Relaxed structures: MgS0.875Se0.125/Zn0.5625Cd0.125Mg0.3125S0.8125Se0.1875 on GaAs(001)

Each layer is strained to the substrate's lattice, and an alloy is one quasirandom cell.

Bulk Zn0.5625Cd0.125Mg0.3125S0.8125Se0.1875, strained in its (001) plane (2 Cd, 5 Mg, 13 S, 3 Se and 9 Zn atoms), relaxed in r2SCAN+rVV10:
32
Lattice="7.9917 0 0 0 7.9917 0 0 0 10.9121" pbc="T T T"
Zn 4.033 0.026 0.73
Zn 4.09 3.984 0.655
Zn 7.896 4.024 0.7
Mg 7.941 7.946 0.794
Se 2.011 3.906 1.939
S 2.066 0.106 2.029
S 5.977 4.009 2.051
S 5.911 7.983 2.147
Zn 2.024 1.985 3.417
Zn 5.968 2.029 3.355
Zn 5.961 5.964 3.381
Cd 2.035 6.011 3.465
S 7.971 2.082 4.623
S 4.018 2.056 4.691
S 7.849 5.904 4.753
S 4.147 5.958 4.832
Zn 4.08 3.969 6.047
Zn 7.893 3.953 6.043
Cd 7.961 0.043 6.132
Mg 4.048 0.051 6.109
S 5.977 3.917 7.441
Se 1.997 4.009 7.355
S 2.076 7.978 7.53
S 5.929 0.041 7.619
Zn 5.915 2.022 8.836
Mg 2.077 1.99 8.891
Mg 5.988 5.939 8.889
Mg 2.011 6.003 8.952
Se 7.907 2.027 10.229
S 4.084 1.997 10.296
S 7.969 5.953 10.303
S 4.023 6.009 10.356

A superlattice of the two layers (3 Cd, 30 Mg, 41 S, 7 Se and 15 Zn atoms), relaxed in r2SCAN:
96
Lattice="7.9917 0 0 0 7.9917 0 0 0 33.541" pbc="T T T"
Mg 0.039 3.969 0.639
Mg 4.025 0.031 0.748
Mg 7.959 0.024 0.728
Mg 3.955 3.966 0.681
S 1.993 0.005 2.122
S 1.987 3.992 2.121
S 5.997 0.018 2.189
Se 6.004 3.97 2.166
Mg 1.999 1.997 3.558
Mg 1.995 5.995 3.552
Mg 5.993 6.043 3.632
Mg 5.99 1.942 3.669
S 0.028 1.99 5.011
S 3.966 1.99 5.029
S 0.02 6 5.014
S 3.974 5.999 5.016
Mg 0.01 0.007 6.427
Mg 0.004 3.987 6.416
Mg 3.99 3.998 6.437
Mg 3.984 7.988 6.447
S 1.986 0.013 7.848
S 6.004 0.015 7.842
S 1.986 3.982 7.849
S 6.004 3.981 7.843
Mg 1.936 5.999 9.225
Mg 6.055 5.995 9.238
Mg 1.993 1.991 9.283
Mg 5.998 1.997 9.297
S 0.01 1.987 10.719
S 3.985 1.982 10.709
S 0.01 6.007 10.716
Se 3.985 6.012 10.708
Mg 0.064 3.999 12.118
Mg 0.014 0 12.168
Mg 3.984 0.06 12.225
Mg 3.929 3.938 12.158
S 1.985 0.009 13.643
S 6.009 0.001 13.597
S 1.991 3.991 13.633
Se 5.998 4.002 13.609
Mg 6 1.936 15.064
Mg 1.994 2.007 15.071
Mg 2.008 5.989 15.063
Mg 5.985 6.062 15.09
S 4.017 1.965 16.476
S 7.975 2.017 16.46
S 3.998 6.031 16.517
S 7.991 5.981 16.478
Zn 4.081 3.979 17.722
Zn 7.901 3.992 17.733
Zn 4.013 0.024 17.845
Mg 7.99 0.017 17.864
Se 2.002 3.911 19.02
S 5.983 3.997 19.111
S 2.066 0.108 19.162
S 5.937 7.991 19.216
Zn 2.024 2.006 20.524
Zn 5.968 2.028 20.458
Zn 5.968 5.963 20.459
Cd 2.017 5.997 20.574
S 7.969 2.087 21.744
S 4.02 2.049 21.806
S 7.836 5.902 21.871
S 4.149 5.951 21.922
Mg 4.031 0.03 23.222
Zn 4.082 3.969 23.163
Zn 7.893 3.956 23.177
Cd 7.954 0.043 23.26
Se 2.004 4.01 24.491
S 5.973 3.923 24.572
S 5.912 0.042 24.747
S 2.074 7.971 24.667
Mg 2.086 1.985 26.029
Zn 5.915 2.026 25.975
Mg 5.973 5.941 26.022
Mg 2.017 6 26.102
S 4.088 2.007 27.446
Se 7.911 2.045 27.37
S 7.962 5.946 27.445
S 4.028 5.994 27.511
Zn 4.055 0.025 28.782
Zn 4.095 3.979 28.755
Zn 7.896 4.028 28.789
Mg 7.936 7.955 28.829
S 2.066 0.114 30.035
Se 2.008 3.899 30.052
S 5.984 4.007 30.176
S 5.923 7.984 30.211
Zn 2.015 1.932 31.493
Zn 5.975 2.004 31.475
Zn 5.966 5.989 31.498
Cd 2.028 6.063 31.509
S 0 1.967 32.758
S 3.994 1.981 32.795
S 4.113 6.009 32.924
S 7.877 6.018 32.868
